Relaxed point defects in HfZr4O (C2/c)

Each is one defect in a periodic cell, named by the atoms that it adds and removes. Nearby atoms may have rearranged, and its site needn't be the most stable one. Unless it was free, the lattice is the bulk crystal's, which may come from another functional.

One interstitial Cl atom (ClHf12O12Zr48), relaxed in r2SCAN with the lattice free:
73
Lattice="5.5815 8.4908 5.9158 -5.5922 8.5002 -5.9192 -14.2989 0.009 -0.0222" pbc="T T T"
Zr -17.105 8.105 -5.038
Hf -6.106 9.129 -4.343
Zr -9.035 8.07 -3.905
Zr -16.148 10.928 -3.9
Zr -12.007 9.003 -3.287
Zr -4.88 11.863 -3.273
Zr -4.864 6.122 -3.126
O -9.95 4.273 -2.979
O -17.091 7.099 -2.989
O -9.933 9.908 -2.97
Zr -7.879 5.173 -2.68
Zr -15.019 8.014 -2.671
Zr -7.898 10.883 -2.63
Zr -10.879 6.117 -2.063
Zr -3.71 8.967 -2.057
Zr -10.839 11.768 -2.083
Zr -3.702 3.274 -2.036
Hf -6.739 2.37 -1.5
Hf -13.909 5.199 -1.501
Hf -6.729 8.019 -1.479
Hf -13.898 10.853 -1.513
Hf -6.792 13.711 -1.502
Zr -9.775 3.299 -0.933
Zr -2.647 6.115 -0.902
Zr -9.813 8.936 -0.932
Zr -2.658 11.791 -0.939
Zr -9.806 14.623 -0.933
Zr -12.726 13.592 -0.406
Zr -12.76 2.357 -0.33
Zr -5.631 5.146 -0.291
Zr -12.798 8.008 -0.33
Zr -5.632 10.847 -0.341
Zr -5.667 16.507 -0.329
O -10.675 1.45 -0.024
O -3.563 4.248 0.009
O -10.732 7.089 -0.027
O -3.562 9.932 -0.02
O -10.703 12.737 -0.033
O -3.644 15.577 -0.03
Zr -8.604 0.55 0.284
Zr -1.491 3.36 0.319
Zr -8.668 6.18 0.299
Zr -1.499 9.017 0.289
Zr -8.637 11.867 0.292
Zr -1.672 14.59 0.326
Cl -13.777 15.632 0.516
Zr -4.472 2.381 0.894
Zr -11.655 5.235 0.878
Zr -4.485 8.072 0.878
Zr -11.628 10.881 0.876
Zr -4.573 13.719 0.887
Hf -7.555 9.026 1.384
Hf -7.513 3.333 1.474
Hf -0.391 6.169 1.465
Hf -0.374 11.8 1.484
Hf -7.567 14.676 1.456
Zr -3.435 5.243 2.038
Zr -10.587 8.074 2.007
Zr -3.425 10.915 2.014
Zr -10.575 13.709 2.024
Zr -6.435 6.187 2.636
Zr 0.729 9.011 2.635
Zr -6.427 11.82 2.64
O -11.507 4.268 2.924
O -4.364 7.106 2.933
O -11.496 9.921 2.929
Zr -9.448 5.195 3.222
Zr -2.29 8.022 3.24
Zr -9.441 10.85 3.227
Zr 1.833 6.109 3.836
Zr -5.259 8.974 3.846
Hf -8.267 8.115 4.204
Zr 2.919 8.921 4.988
